Relaxed structures: R-3m CuCrO2(11-20) on P63mc BeO(10-10)

2 cells of CuCrO2(11-20) on 5 of BeO(10-10), with [1-100] along [1-21-3]; the film is strained by +1.5% and −0.3% in the plane and −0.3% along its normal. The learned potential PET-MAD placed the film on the substrate, for up to three pairs of terminations. DFT then relaxed up to 6 Å on each side of the interface, with the rest of the substrate held and the rest of the film rigid, and the same atoms of each slab alone.

The strained slab of R-3m CuCrO2(11-20) alone (26 Cr, 26 Cu and 52 O atoms), relaxed in r2SCAN+rVV10:
104
Lattice="2.6887 4.3662 0 -10.7548 4.3662 0 0 0 32" pbc="T T F"
O -0.207 0.309 7.178
O -0.982 3.051 7.178
O -4.24 4.675 7.178
O -5.015 7.418 7.177
Cu -9.333 3.864 7.318
Cr -5.972 3.863 7.29
Cu -2.611 3.864 7.318
Cr 0.75 3.863 7.29
Cr -0.595 1.68 8.524
Cr -4.628 6.047 8.524
O -5.55 2.597 8.622
O 1.172 2.597 8.622
O -6.394 5.13 8.622
O 0.328 5.13 8.622
Cu -3.956 1.679 8.661
Cu -7.989 6.046 8.661
O -0.178 0.428 10.082
O -1.011 2.933 10.082
Cu -9.332 3.864 10.068
Cr -5.971 3.863 10.12
Cu -2.61 3.864 10.068
Cr 0.751 3.863 10.12
O -4.211 4.794 10.082
O -5.044 7.3 10.082
Cu -3.955 1.68 11.564
Cr -0.594 1.681 11.551
O -5.546 2.603 11.566
O 1.175 2.603 11.567
O -6.395 5.124 11.567
O 0.327 5.124 11.567
Cu -7.987 6.046 11.564
Cr -4.627 6.047 11.551
O -0.188 0.395 13.039
O -0.997 2.968 13.039
Cu -9.329 3.868 13.039
Cr -5.97 3.863 13.039
Cu -2.607 3.868 13.039
Cr 0.752 3.863 13.039
O -4.221 4.761 13.039
O -5.03 7.334 13.039
Cu -3.952 1.685 14.52
Cr -0.593 1.68 14.519
O -5.565 2.578 14.52
O 1.157 2.578 14.52
O -6.375 5.151 14.519
O 0.347 5.151 14.519
Cr -4.626 6.046 14.519
Cu -7.985 6.051 14.52
O -0.188 0.395 16
O -0.997 2.968 16
Cu -9.329 3.868 16
Cr -5.97 3.863 16
Cu -2.607 3.868 16
Cr 0.752 3.863 16
O -4.221 4.761 16
O -5.03 7.334 16
Cu -3.952 1.685 17.481
Cr -0.593 1.68 17.481
O -5.565 2.578 17.481
O 1.157 2.578 17.481
O -6.375 5.151 17.481
O 0.347 5.151 17.481
Cr -4.626 6.046 17.481
Cu -7.985 6.051 17.481
O -0.188 0.395 18.962
O -0.997 2.968 18.962
Cu -9.329 3.868 18.962
Cr -5.97 3.863 18.962
Cu -2.607 3.868 18.962
Cr 0.752 3.863 18.962
O -4.221 4.761 18.962
O -5.03 7.334 18.962
Cu -3.954 1.681 20.422
O -5.558 2.6 20.42
O 1.164 2.6 20.42
O -6.382 5.128 20.419
O 0.339 5.128 20.419
Cu -7.987 6.047 20.422
Cr -0.594 1.681 20.459
Cr -4.627 6.047 20.459
O -0.194 0.417 21.925
O -0.996 2.944 21.925
Cu -9.331 3.868 21.915
Cr -5.972 3.863 21.872
Cu -2.609 3.868 21.915
Cr 0.749 3.863 21.872
O -4.227 4.783 21.925
O -5.029 7.31 21.925
Cu -3.957 1.677 23.272
O -6.377 5.179 23.348
O 0.345 5.179 23.348
Cu -7.99 6.044 23.272
O -5.568 2.547 23.351
O 1.154 2.547 23.351
Cr -0.596 1.681 23.512
Cr -4.629 6.047 23.512
Cr -5.972 3.863 24.687
Cr 0.75 3.863 24.687
Cu -9.332 3.868 24.752
Cu -2.61 3.868 24.752
O -0.281 0.274 24.882
O -0.91 3.089 24.88
O -4.314 4.64 24.882
O -4.943 7.456 24.88
